Relaxed point defects in Bi12SiO20 (I23)

Each is one defect in a periodic cell, named by the atoms that it adds and removes. Nearby atoms may have rearranged, and its site needn't be the most stable one. Unless it was free, the lattice is the bulk crystal's, which may come from another functional.

Pd in place of one Si atom (Bi24O40PdSi, charge +2), loosely relaxed in r2SCAN:
66
Lattice="0 0 -10.1467 0 10.1467 0 10.1467 0 0" pbc="T T T"
O 6.383 2.599 -10.063
O 3.805 7.575 -9.988
Pd 0.199 0.206 -9.942
Bi 8.434 7.01 -9.881
O 1.017 8.894 -9.158
O 8.891 1 -9.126
O 2.548 4.767 -8.758
O 7.591 5.238 -8.79
O 1.426 1.43 -8.715
Bi 3.29 10.135 -8.373
Bi 5.163 3.313 -8.337
Bi 6.852 9.936 -8.265
Bi 4.951 6.789 -8.214
O 8.151 8.186 -8.039
O 4.764 1.395 -7.59
O 9.98 3.707 -7.627
O 0.079 6.388 -7.553
O 5.14 8.775 -7.5
O 7.02 3.067 -7.093
O 3.049 7.023 -7.087
Bi 10.128 1.777 -6.854
Bi 8.255 4.914 -6.82
Bi 1.805 5.169 -6.84
Bi 10.02 8.297 -6.723
O 2.517 9.984 -6.443
O 7.575 0.168 -6.343
O 4.108 4.111 -6.034
O 5.991 6.051 -6.037
O 1.386 2.554 -5.374
Bi 6.785 1.94 -5.192
Bi 3.325 8.258 -5.237
Si 5.066 5.069 -5.079
O 8.818 7.613 -5.072
Bi 3.307 1.81 -4.982
O 8.772 2.648 -5.001
O 1.354 7.592 -4.915
Bi 6.887 8.42 -4.778
O 6.05 4.113 -4.154
O 4.109 5.994 -4.097
O 2.599 0.079 -3.766
O 7.714 10.124 -3.67
Bi 1.935 4.948 -3.36
Bi 9.932 1.878 -3.293
Bi 8.42 5.366 -3.258
O 3.063 3.048 -3.122
Bi 0.265 8.433 -3.141
O 7.193 7.19 -2.957
O 5.237 1.356 -2.558
O 0.165 3.8 -2.566
O 5.075 8.813 -2.544
O 10.125 6.475 -2.432
O 8.186 2.105 -1.987
O 2.109 8.15 -1.969
Bi 4.912 3.325 -1.887
Bi 3.424 10.016 -1.857
Bi 7.009 0.264 -1.711
Bi 5.368 6.885 -1.73
O 2.645 5.14 -1.374
O 7.608 5.072 -1.331
O 1.02 0.997 -1.248
O 9.222 9.232 -0.92
O 3.707 2.519 -0.16
Bi 1.881 6.853 -0.216
Bi 8.293 3.426 -0.124
Bi 1.775 3.289 -0.018
O 6.473 7.713 -0.023

Pd in place of one Si atom (Bi24O40PdSi, charge -4), loosely relaxed in r2SCAN:
66
Lattice="0 0 -10.1467 0 10.1467 0 10.1467 0 0" pbc="T T T"
O 6.401 2.534 -10.059
Bi 1.743 3.131 -10.101
Bi 8.387 6.946 -10.067
O 3.763 7.564 -9.988
O 2.607 4.924 -8.761
O 7.67 5.105 -8.83
O 1.338 8.762 -8.77
O 8.831 1.505 -8.685
Bi 3.185 0.016 -8.387
Bi 7.029 10.03 -8.402
O 1.894 1.853 -8.293
Bi 5.193 3.283 -8.307
Bi 4.957 6.83 -8.264
O 8.149 8.079 -8.075
O 0.158 6.357 -7.568
O 5.176 8.774 -7.562
O 4.872 1.389 -7.542
O 10.1 3.741 -7.532
O 6.988 3.142 -7.009
O 3.169 6.986 -6.988
Bi 10.116 8.352 -6.98
Bi 0.106 1.733 -6.93
Bi 8.347 4.899 -6.862
Bi 1.885 5.162 -6.827
O 7.67 0.126 -6.393
O 2.581 10.009 -6.386
O 4.162 4.121 -6.045
O 6.044 6.042 -6.011
Bi 6.909 1.845 -5.206
O 1.416 2.558 -5.18
Bi 3.353 8.293 -5.191
O 8.844 2.608 -5.055
Si 5.097 5.071 -5.076
O 8.833 7.529 -5.111
Bi 6.906 8.306 -4.952
Bi 3.348 1.823 -4.918
O 1.419 7.559 -4.948
O 6.044 4.12 -4.124
O 4.131 6.008 -4.123
O 7.658 10.025 -3.766
O 2.558 0.118 -3.743
Bi 1.87 4.977 -3.309
Bi 8.313 5.26 -3.312
Bi 10.087 1.792 -3.188
Bi 0.103 8.411 -3.204
O 3.146 3.16 -3.148
O 6.999 7.038 -3.127
O 5.131 1.366 -2.599
O 0.137 3.782 -2.576
O 10.048 6.414 -2.581
O 4.86 8.756 -2.589
O 8.073 2.107 -2.158
Bi 4.943 3.31 -1.867
O 1.891 8.266 -1.85
Bi 7.006 0.141 -1.768
Bi 5.197 6.861 -1.829
Bi 3.16 10.112 -1.741
O 1.303 1.36 -1.356
O 2.601 5.214 -1.377
O 8.877 8.738 -1.407
O 7.623 5.05 -1.344
O 3.746 2.554 -0.157
Bi 8.374 3.197 -0.136
O 6.412 7.611 -0.111
Pd 9.243 0.087 -0.007
Bi 1.758 6.979 -0.027

Pd in place of one Si atom (Bi24O40PdSi, charge -3, atomic moments summing to 0.9 μB), loosely relaxed in r2SCAN:
66
Lattice="0 0 -10.1467 0 10.1467 0 10.1467 0 0" pbc="T T T"
Bi 8.43 6.954 -10.139
O 6.395 2.562 -10.014
Bi 1.725 3.143 -10.025
O 3.787 7.548 -10.017
O 8.922 1.485 -8.759
O 2.56 4.932 -8.768
O 7.634 5.19 -8.799
O 1.403 8.78 -8.785
Bi 3.156 0.038 -8.387
Bi 6.944 10.129 -8.363
Bi 5.203 3.299 -8.26
Bi 5.011 6.832 -8.309
O 8.332 8.326 -8.336
O 1.919 1.878 -8.21
O 0.156 6.405 -7.601
O 5.294 8.769 -7.596
O 4.98 1.36 -7.548
O 10.096 3.775 -7.517
O 7.027 3.155 -7.013
O 3.221 7.006 -7.023
Bi 0.006 8.417 -7.035
Bi 0.084 1.775 -6.893
Bi 8.346 4.957 -6.851
Bi 1.867 5.218 -6.819
O 7.616 0.159 -6.393
O 2.607 10.002 -6.376
O 4.155 4.099 -6.021
O 6.047 6.022 -6.028
Bi 6.863 1.881 -5.198
O 1.398 2.588 -5.169
O 8.8 7.561 -5.22
Bi 3.354 8.251 -5.2
Si 5.09 5.073 -5.076
O 8.808 2.604 -4.984
O 1.424 7.504 -5.003
Bi 6.884 8.313 -4.967
Bi 3.307 1.811 -4.899
O 6.03 4.131 -4.103
O 4.13 6.028 -4.138
O 7.611 10.036 -3.763
O 2.507 0.112 -3.727
Bi 1.825 4.905 -3.28
Bi 8.265 5.214 -3.33
Bi 0.112 8.356 -3.258
Bi 10.019 1.755 -3.144
O 3.091 3.059 -3.064
O 7.019 7.05 -3.143
O 10.042 6.363 -2.644
O 5.175 1.346 -2.539
O 0.112 3.741 -2.522
O 4.895 8.796 -2.521
O 8.075 2.074 -2.071
O 1.923 8.19 -1.917
Bi 6.94 0.126 -1.79
Bi 4.902 3.286 -1.81
Bi 5.216 6.851 -1.843
Bi 3.113 10.034 -1.74
O 7.557 5.029 -1.37
O 8.972 8.733 -1.415
O 2.568 5.164 -1.35
O 1.054 1.205 -1.181
O 6.444 7.609 -0.156
Pd 9.49 0.117 -0.094
O 3.71 2.51 -0.121
Bi 8.362 3.248 -0.114
Bi 1.785 6.937 -0.037

Pd in place of one Si atom (Bi24O40PdSi, charge -1, atomic moments summing to 0.9 μB), loosely relaxed in r2SCAN:
66
Lattice="0 0 -10.1467 0 10.1467 0 10.1467 0 0" pbc="T T T"
O 6.425 2.466 -10.08
Bi 8.323 6.813 -10.121
Bi 1.76 3.136 -9.952
Bi 1.775 6.878 -10.047
O 3.73 7.614 -9.919
O 9.122 0.819 -9.155
O 7.733 5.173 -8.855
O 2.664 4.966 -8.758
O 1.257 9.081 -8.715
Bi 7.076 9.965 -8.471
Bi 5.251 3.254 -8.373
Bi 3.328 0.042 -8.257
O 2.046 1.926 -8.176
Bi 4.96 6.824 -8.239
O 8.285 8.126 -8.217
O 10.092 3.637 -7.7
O 0.241 6.371 -7.568
O 5.033 1.358 -7.543
O 5.3 8.757 -7.542
O 7.154 3.06 -7.21
O 3.163 7.043 -6.952
Bi 0.193 1.691 -6.931
Bi 8.443 4.822 -6.895
Bi 10.061 8.344 -6.944
Bi 1.998 5.181 -6.784
O 7.731 0.105 -6.501
O 2.641 10.038 -6.285
O 4.157 4.134 -6.073
O 6.096 5.99 -5.984
Bi 6.875 1.782 -5.369
O 1.35 2.513 -5.202
O 8.817 2.545 -5.073
Si 5.094 5.049 -5.07
O 8.788 7.493 -5.137
Bi 3.396 8.282 -5.053
Bi 6.826 8.215 -5.008
Bi 3.295 1.803 -4.835
O 1.526 7.463 -4.667
O 5.992 4.075 -4.094
O 4.125 6.001 -4.133
O 7.415 10.051 -3.871
O 2.428 0.155 -3.633
Bi 1.772 5.036 -3.306
Bi 8.252 5.289 -3.326
Bi 0.018 8.462 -3.301
Bi 10.004 1.837 -3.238
O 3.01 3.19 -3.062
O 6.934 7.094 -3.082
O 5.015 1.368 -2.66
O 0.04 3.822 -2.556
O 4.496 8.635 -2.592
O 9.887 6.534 -2.494
O 8.025 2.091 -2.126
Bi 6.914 0.214 -1.866
Bi 4.894 3.322 -1.927
Bi 5.1 6.818 -1.804
Bi 3.134 0.021 -1.661
O 8.951 9.54 -1.599
O 2.568 5.509 -1.437
O 1.405 8.624 -1.395
O 7.618 4.969 -1.332
O 1.115 1.312 -1.146
O 3.745 2.557 -0.151
Bi 8.381 3.147 -0.215
O 6.4 7.613 -0.132
Pd 0.146 9.759 -0.133

Pd in place of one Si atom (Bi24O40PdSi, charge +1, atomic moments summing to 0.9 μB), loosely relaxed in r2SCAN:
66
Lattice="0 0 -10.1467 0 10.1467 0 10.1467 0 0" pbc="T T T"
O 6.421 2.477 -10.074
Bi 1.797 6.834 -9.958
O 3.743 7.612 -9.945
Bi 1.781 3.177 -9.829
O 9.159 1.053 -9.191
O 7.731 5.34 -8.841
O 8.874 8.548 -8.804
O 1.328 9.363 -8.777
O 2.649 4.941 -8.735
Bi 7.109 10.046 -8.554
Bi 5.319 3.278 -8.329
Bi 5.019 6.816 -8.286
Bi 3.374 0.163 -8.194
O 2.157 2.006 -8.03
O 0.042 3.711 -7.656
O 0.301 6.426 -7.553
O 5.612 8.667 -7.559
O 5.176 1.341 -7.528
O 7.223 3.108 -7.208
O 3.202 7.086 -6.993
Bi 0.222 1.763 -6.874
Bi 8.504 4.917 -6.936
Bi 0.021 8.385 -6.892
Bi 2.056 5.215 -6.72
O 7.797 0.113 -6.58
O 2.678 10.054 -6.243
O 4.175 4.133 -6.092
O 6.078 6.024 -5.97
Bi 6.88 1.761 -5.442
O 8.723 7.529 -5.384
O 1.314 2.503 -5.094
Si 5.069 5.071 -5.071
Bi 6.778 8.234 -5.103
O 8.828 2.507 -5.046
Bi 3.351 8.239 -5.022
O 1.41 7.526 -4.75
Bi 3.268 1.766 -4.704
O 4.051 6.007 -4.162
O 5.963 4.121 -4.062
O 7.473 10.038 -3.887
O 2.358 0.112 -3.566
Bi 8.092 5.222 -3.416
Bi 9.929 1.783 -3.274
Bi 10.11 8.397 -3.251
Bi 1.655 4.935 -3.203
O 6.92 7.082 -3.152
O 2.918 3.121 -2.937
O 4.956 1.334 -2.63
O 9.812 6.447 -2.575
O 4.481 8.627 -2.594
O 10.105 3.727 -2.486
O 7.982 2.015 -2.119
Bi 6.782 0.172 -1.935
Bi 4.83 3.273 -1.834
Bi 5.114 6.801 -1.837
Bi 3.057 10.045 -1.595
O 7.497 4.944 -1.402
O 8.835 9.405 -1.382
O 2.418 5.377 -1.3
O 1.275 8.549 -1.341
O 0.99 1.05 -0.957
Bi 8.374 3.164 -0.305
Bi 8.348 6.805 -0.176
O 6.412 7.608 -0.198
O 3.733 2.492 -0.067
Pd 0.011 9.802 -0.005

Fe in place of one Si atom (Bi24FeO40Si, charge -2, atomic moments summing to 3.9 μB), loosely relaxed in r2SCAN:
66
Lattice="0 0 -10.1467 0 10.1467 0 10.1467 0 0" pbc="T T T"
Fe 0.006 0 -10.143
Bi 1.765 3.178 -10.06
Bi 8.375 6.957 -10.066
O 6.404 2.532 -10.013
O 3.744 7.619 -10.004
O 9.004 1.118 -8.951
O 1.153 9.045 -8.947
O 2.556 4.92 -8.797
O 7.598 5.235 -8.8
Bi 3.18 0.075 -8.383
Bi 6.976 10.069 -8.389
Bi 5.209 3.286 -8.288
Bi 4.942 6.864 -8.282
O 1.925 1.921 -8.227
O 8.235 8.229 -8.237
O 4.926 1.362 -7.558
O 10.02 3.737 -7.612
O 0.131 6.401 -7.613
O 5.235 8.788 -7.555
O 7.063 3.095 -7.067
O 3.093 7.052 -7.058
Bi 0.093 1.754 -6.95
Bi 8.31 4.935 -6.853
Bi 10.056 8.382 -6.945
Bi 1.852 5.212 -6.85
O 7.618 0.127 -6.396
O 2.534 10.023 -6.393
O 4.123 4.129 -6.03
O 6.023 6.031 -6.027
Bi 6.851 1.842 -5.219
O 1.365 2.579 -5.211
O 8.775 7.553 -5.221
Bi 3.295 8.303 -5.207
Si 5.073 5.078 -5.072
Bi 3.303 1.845 -4.931
O 8.787 2.579 -4.931
O 1.362 7.561 -4.929
Bi 6.843 8.297 -4.943
O 6.026 4.13 -4.115
O 4.119 6.025 -4.114
O 7.612 10.018 -3.756
O 2.531 0.128 -3.748
Bi 1.842 4.936 -3.295
Bi 8.294 5.216 -3.307
Bi 10.056 1.769 -3.197
Bi 0.087 8.384 -3.194
O 3.085 3.097 -3.083
O 7.054 7.055 -3.086
O 5.216 1.355 -2.591
O 4.911 8.779 -2.596
O 0.13 3.747 -2.53
O 10.005 6.406 -2.531
O 8.22 1.919 -1.921
Bi 4.94 3.28 -1.859
Bi 5.203 6.857 -1.861
O 1.912 8.232 -1.914
Bi 6.97 0.071 -1.763
Bi 3.184 10.066 -1.757
O 7.586 4.916 -1.359
O 2.557 5.242 -1.353
O 1.148 1.122 -1.183
O 9.005 9.051 -1.197
O 3.742 2.529 -0.135
Bi 8.377 3.188 -0.097
Bi 1.773 6.955 -0.086
O 6.405 7.621 -0.145

Fe in place of one Si atom (Bi24FeO40Si, atomic moments summing to 3.8 μB), loosely relaxed in r2SCAN:
66
Lattice="0 0 -10.1467 0 10.1467 0 10.1467 0 0" pbc="T T T"
O 6.402 2.533 -10.029
Bi 1.802 3.248 -9.987
Bi 8.343 6.899 -9.991
O 3.745 7.617 -10.026
O 9.048 0.885 -9.04
O 1.095 9.274 -9.035
O 2.538 4.951 -8.81
O 7.611 5.194 -8.814
Bi 3.245 0.165 -8.361
Bi 6.902 9.985 -8.36
Bi 5.228 3.3 -8.289
Bi 4.92 6.851 -8.288
O 2.006 2.012 -8.148
O 8.141 8.135 -8.149
O 10.028 3.723 -7.622
O 0.12 6.421 -7.621
O 4.967 1.368 -7.541
O 5.181 8.784 -7.539
O 7.09 3.079 -7.092
O 3.058 7.071 -7.091
Bi 0.173 1.776 -6.89
Bi 8.316 4.912 -6.855
Bi 1.836 5.236 -6.852
Bi 9.974 8.368 -6.888
O 7.614 0.105 -6.406
O 2.536 10.046 -6.406
O 4.12 4.124 -6.029
O 6.028 6.029 -6.029
Bi 6.848 1.836 -5.247
O 1.35 2.559 -5.179
O 8.795 7.585 -5.177
Bi 3.298 8.315 -5.245
Si 5.075 5.075 -5.072
O 8.803 2.557 -4.97
O 1.344 7.59 -4.973
Bi 3.305 1.837 -4.902
Bi 6.84 8.308 -4.901
O 6.035 4.123 -4.118
O 4.118 6.022 -4.113
O 2.537 0.105 -3.743
O 7.612 10.039 -3.742
Bi 9.98 1.779 -3.255
Bi 1.837 4.912 -3.294
Bi 8.31 5.236 -3.299
Bi 0.167 8.37 -3.254
O 3.059 3.078 -3.056
O 7.086 7.068 -3.058
O 5.179 1.362 -2.604
O 4.965 8.778 -2.608
O 0.123 3.726 -2.523
O 10.023 6.423 -2.524
O 8.142 2.008 -1.999
O 2.003 8.138 -1.999
Bi 4.922 3.295 -1.855
Bi 5.226 6.845 -1.859
Bi 6.906 0.159 -1.788
Bi 3.247 9.985 -1.789
O 7.607 4.95 -1.34
O 2.539 5.2 -1.335
O 1.095 0.89 -1.11
O 9.056 9.264 -1.111
Bi 8.343 3.25 -0.161
Bi 1.804 6.899 -0.159
O 3.744 2.533 -0.119
O 6.403 7.615 -0.123
Fe 0.001 0.005 0

Fe in place of one Si atom (Bi24FeO40Si, charge +2, atomic moments summing to 1.8 μB), loosely relaxed in r2SCAN:
66
Lattice="0 0 -10.1467 0 10.1467 0 10.1467 0 0" pbc="T T T"
O 6.403 2.528 -10.054
O 3.741 7.624 -10.051
Bi 1.822 3.303 -9.929
Bi 8.322 6.844 -9.932
O 9.184 0.952 -9.195
O 0.958 9.191 -9.191
O 2.575 4.991 -8.799
O 7.573 5.153 -8.803
Bi 3.303 0.221 -8.325
Bi 5.259 3.311 -8.306
Bi 4.888 6.84 -8.306
Bi 6.845 9.929 -8.323
O 2.039 2.04 -8.108
O 8.106 8.106 -8.106
O 4.989 1.35 -7.567
O 10.054 3.739 -7.623
O 0.094 6.406 -7.622
O 5.156 8.802 -7.566
O 7.107 3.042 -7.107
O 3.04 7.108 -7.106
Bi 0.219 1.822 -6.844
Bi 8.311 4.887 -6.841
Bi 1.84 5.261 -6.838
Bi 9.929 8.323 -6.844
O 7.623 0.097 -6.407
O 2.527 10.055 -6.408
O 4.119 4.12 -6.027
O 6.029 6.036 -6.029
Bi 6.841 1.842 -5.26
Bi 3.305 8.311 -5.26
O 1.347 2.578 -5.157
O 8.801 7.568 -5.154
Si 5.076 5.077 -5.071
O 8.804 2.579 -4.991
O 1.342 7.571 -4.996
Bi 3.31 1.843 -4.889
Bi 6.837 8.304 -4.888
O 6.037 4.119 -4.119
O 4.118 6.029 -4.112
O 2.529 0.095 -3.743
O 7.622 10.05 -3.741
Bi 9.93 1.823 -3.301
Bi 1.842 4.887 -3.306
Bi 8.306 5.26 -3.309
Bi 0.215 8.323 -3.302
O 3.043 3.041 -3.039
O 7.103 7.104 -3.043
O 5.154 1.344 -2.576
O 4.993 8.8 -2.58
O 0.098 3.739 -2.522
O 10.05 6.407 -2.523
O 8.105 2.041 -2.042
O 2.041 8.106 -2.043
Bi 6.845 0.215 -1.826
Bi 4.89 3.307 -1.835
Bi 5.258 6.837 -1.841
Bi 3.302 9.929 -1.826
O 7.57 4.992 -1.347
O 2.577 5.157 -1.344
O 0.953 0.957 -0.96
O 9.198 9.186 -0.958
Bi 8.322 3.301 -0.218
Bi 1.824 6.848 -0.218
O 3.741 2.528 -0.092
O 6.405 7.622 -0.096
Fe 0.001 0 -0.001

Fe in place of one Si atom (Bi24FeO40Si, charge -4, atomic moments summing to 3.9 μB), loosely relaxed in r2SCAN:
66
Lattice="0 0 -10.1467 0 10.1467 0 10.1467 0 0" pbc="T T T"
Bi 1.755 3.195 -10.067
Bi 8.383 6.933 -10.098
O 6.412 2.51 -9.998
O 3.739 7.626 -10.002
O 9.028 1.128 -8.998
O 1.178 9.045 -9.021
O 2.621 4.932 -8.785
O 7.557 5.26 -8.784
Bi 3.207 0.067 -8.4
Bi 6.94 10.047 -8.417
Bi 5.204 3.294 -8.316
Bi 4.929 6.833 -8.315
O 8.28 8.258 -8.288
O 1.91 1.898 -8.248
O 10.009 3.74 -7.644
O 0.161 6.41 -7.634
O 5.268 8.767 -7.565
O 4.939 1.361 -7.538
Bi 0.078 1.739 -6.956
O 7.055 3.114 -7.046
O 3.104 7.045 -7.027
Bi 8.33 4.948 -6.856
Bi 1.839 5.195 -6.852
Bi 10.054 8.403 -6.948
O 7.641 0.141 -6.419
O 2.501 10.014 -6.397
O 4.128 4.14 -6.021
O 6.03 6.046 -6.009
O 8.762 7.544 -5.273
Bi 6.851 1.821 -5.229
O 1.357 2.61 -5.22
Bi 3.281 8.323 -5.193
Si 5.082 5.083 -5.065
Bi 3.285 1.833 -4.941
O 8.781 2.572 -4.892
O 1.359 7.555 -4.887
Bi 6.835 8.308 -4.944
O 6.042 4.13 -4.122
O 4.137 6.027 -4.099
O 7.668 10.006 -3.754
O 2.501 0.159 -3.734
Bi 1.818 4.937 -3.306
Bi 8.313 5.196 -3.313
Bi 10.065 1.731 -3.205
Bi 0.041 8.402 -3.2
O 3.105 3.11 -3.101
O 7.053 7.051 -3.094
O 5.247 1.364 -2.592
O 4.859 8.754 -2.602
O 0.135 3.738 -2.515
O 10 6.401 -2.483
O 8.258 1.857 -1.873
O 1.85 8.293 -1.874
Bi 6.93 0.048 -1.762
Bi 4.947 3.303 -1.838
Bi 5.193 6.824 -1.83
Bi 3.206 10.061 -1.743
O 7.536 4.879 -1.38
O 2.584 5.28 -1.378
O 1.151 1.17 -1.101
O 8.993 9.02 -1.131
O 3.75 2.521 -0.135
Bi 8.398 3.19 -0.099
Bi 1.739 6.949 -0.086
O 6.396 7.661 -0.138
Fe 0.005 0 -0.007

Fe in place of one Si atom (Bi24FeO40Si, charge -3, atomic moments summing to 3.2 μB), loosely relaxed in r2SCAN:
66
Lattice="0 0 -10.1467 0 10.1467 0 10.1467 0 0" pbc="T T T"
Bi 1.761 3.19 -10.063
Bi 8.384 6.953 -10.083
O 6.405 2.527 -10.007
O 3.747 7.622 -10.012
O 9.008 1.13 -9.002
O 1.174 9.031 -9.009
O 2.59 4.918 -8.785
O 7.568 5.242 -8.793
Bi 3.207 0.083 -8.388
Bi 6.956 10.061 -8.398
Bi 5.211 3.305 -8.301
Bi 4.942 6.847 -8.307
O 8.263 8.253 -8.268
O 1.905 1.898 -8.245
O 4.922 1.374 -7.55
O 10.009 3.74 -7.63
O 0.149 6.407 -7.62
O 5.25 8.777 -7.562
O 7.059 3.104 -7.05
Bi 0.082 1.748 -6.951
O 3.098 7.049 -7.048
Bi 8.319 4.949 -6.865
Bi 1.847 5.205 -6.853
Bi 10.065 8.399 -6.943
O 7.629 0.138 -6.407
O 2.522 10.015 -6.401
O 4.124 4.13 -6.025
O 6.027 6.035 -6.02
Bi 6.853 1.837 -5.215
O 1.361 2.582 -5.223
O 8.77 7.556 -5.249
Bi 3.287 8.313 -5.202
Si 5.076 5.079 -5.07
Bi 3.295 1.845 -4.93
O 8.787 2.574 -4.906
O 1.353 7.574 -4.917
Bi 6.84 8.302 -4.942
O 6.03 4.127 -4.121
O 4.124 6.028 -4.115
O 2.524 0.142 -3.741
O 7.633 10.004 -3.75
Bi 1.829 4.941 -3.289
Bi 8.302 5.2 -3.304
Bi 10.074 1.744 -3.202
Bi 0.054 8.396 -3.199
O 3.095 3.103 -3.089
O 7.052 7.048 -3.096
O 5.239 1.369 -2.588
O 4.89 8.761 -2.603
O 0.133 3.74 -2.517
O 9.998 6.402 -2.513
O 8.25 1.878 -1.893
O 1.874 8.264 -1.891
Bi 6.937 0.069 -1.765
Bi 4.946 3.304 -1.838
Bi 5.2 6.832 -1.846
Bi 3.196 10.054 -1.753
O 7.544 4.893 -1.376
O 2.577 5.252 -1.362
O 1.167 1.142 -1.118
O 8.99 9.018 -1.132
O 3.747 2.528 -0.132
Bi 8.387 3.194 -0.098
Bi 1.757 6.957 -0.074
O 6.398 7.63 -0.143
Fe 0.004 10.145 -0.002

Fe in place of one Si atom (Bi24FeO40Si, charge -1, atomic moments summing to 4.8 μB), relaxed in r2SCAN:
66
Lattice="0 0 -10.1467 0 10.1467 0 10.1467 0 0" pbc="T T T"
Fe 0.004 0.006 -10.145
O 6.405 2.532 -10.019
Bi 1.773 3.208 -10.032
Bi 8.368 6.93 -10.034
O 3.742 7.618 -10.016
O 9.053 1.101 -9.058
O 1.095 9.063 -9.046
O 2.564 4.94 -8.793
O 7.585 5.213 -8.795
Bi 3.207 0.116 -8.37
Bi 6.93 10.03 -8.372
Bi 5.214 3.295 -8.301
Bi 4.932 6.851 -8.301
O 1.953 1.953 -8.194
O 8.196 8.196 -8.198
O 4.937 1.355 -7.578
O 10.018 3.738 -7.618
O 0.132 6.41 -7.621
O 5.218 8.79 -7.575
O 7.065 3.085 -7.066
O 3.085 7.067 -7.065
Bi 0.116 1.775 -6.933
Bi 8.304 4.929 -6.854
Bi 1.848 5.223 -6.853
Bi 10.027 8.371 -6.931
O 7.62 0.135 -6.411
O 2.532 10.019 -6.405
O 4.122 4.122 -6.027
O 6.027 6.032 -6.025
Bi 6.856 1.848 -5.222
O 1.353 2.563 -5.208
O 8.787 7.57 -5.215
Bi 3.29 8.299 -5.215
Si 5.074 5.075 -5.073
Bi 3.294 1.847 -4.927
O 8.798 2.566 -4.938
O 1.352 7.576 -4.937
Bi 6.848 8.293 -4.931
O 6.03 4.122 -4.121
O 4.119 6.027 -4.12
O 2.53 0.131 -3.737
O 7.617 10.013 -3.743
Bi 1.848 4.926 -3.294
Bi 8.297 5.224 -3.297
Bi 10.034 1.778 -3.215
Bi 0.116 8.374 -3.212
O 3.085 3.084 -3.08
O 7.06 7.065 -3.084
O 5.208 1.349 -2.567
O 4.93 8.783 -2.574
O 0.133 3.739 -2.526
O 10.01 6.412 -2.525
O 8.192 1.952 -1.955
O 1.949 8.197 -1.951
Bi 6.941 0.111 -1.779
Bi 4.935 3.291 -1.843
Bi 5.215 6.845 -1.847
Bi 3.22 10.029 -1.776
O 7.58 4.939 -1.356
O 2.565 5.217 -1.354
O 1.098 1.101 -1.087
O 9.061 9.067 -1.098
O 3.74 2.533 -0.127
Bi 8.37 3.209 -0.117
Bi 1.779 6.932 -0.114
O 6.407 7.616 -0.134

Fe in place of one Si atom (Bi24FeO40Si, charge +1, atomic moments summing to 2.8 μB), loosely relaxed in r2SCAN:
66
Lattice="0 0 -10.1467 0 10.1467 0 10.1467 0 0" pbc="T T T"
Fe -0.001 10.145 -10.139
O 6.404 2.534 -10.049
Bi 1.813 3.267 -9.962
Bi 8.329 6.881 -9.967
O 3.742 7.618 -10.047
O 9.052 0.913 -9.19
O 1.083 9.231 -9.175
O 2.562 4.981 -8.808
O 7.586 5.164 -8.812
Bi 3.274 0.203 -8.355
Bi 6.87 9.95 -8.355
Bi 5.253 3.307 -8.303
Bi 4.893 6.845 -8.305
O 2.034 2.044 -8.119
O 8.112 8.105 -8.121
O 4.989 1.358 -7.561
O 10.044 3.736 -7.62
O 0.104 6.41 -7.621
O 5.156 8.795 -7.56
O 7.108 3.055 -7.096
O 3.039 7.096 -7.095
Bi 0.21 1.807 -6.862
Bi 8.31 4.905 -6.855
Bi 1.842 5.246 -6.852
Bi 9.938 8.339 -6.863
O 7.626 0.099 -6.421
O 2.523 10.054 -6.419
O 4.118 4.124 -6.023
O 6.032 6.034 -6.025
Bi 6.852 1.826 -5.262
Bi 3.296 8.327 -5.26
O 1.347 2.56 -5.168
O 8.8 7.582 -5.167
Si 5.077 5.077 -5.07
O 8.816 2.544 -4.978
O 1.333 7.602 -4.982
Bi 3.31 1.84 -4.891
Bi 6.836 8.305 -4.892
O 6.036 4.121 -4.117
O 4.121 6.029 -4.11
O 2.525 0.111 -3.732
O 7.626 10.033 -3.732
Bi 9.957 1.809 -3.282
Bi 1.846 4.905 -3.306
Bi 8.3 5.242 -3.311
Bi 0.189 8.337 -3.284
O 7.097 7.083 -3.053
O 3.05 3.062 -3.049
O 5.168 1.355 -2.592
O 4.978 8.786 -2.596
O 0.111 3.74 -2.528
O 10.037 6.407 -2.53
O 8.127 2.024 -2.027
O 2.017 8.123 -2.026
Bi 5.239 6.834 -1.853
Bi 6.873 0.194 -1.802
Bi 4.91 3.305 -1.845
Bi 3.278 9.948 -1.8
O 7.575 4.96 -1.356
O 2.569 5.187 -1.35
O 1.098 0.955 -0.905
O 9.057 9.191 -0.916
Bi 8.336 3.277 -0.192
Bi 1.812 6.873 -0.189
O 3.753 2.541 -0.097
O 6.392 7.61 -0.103
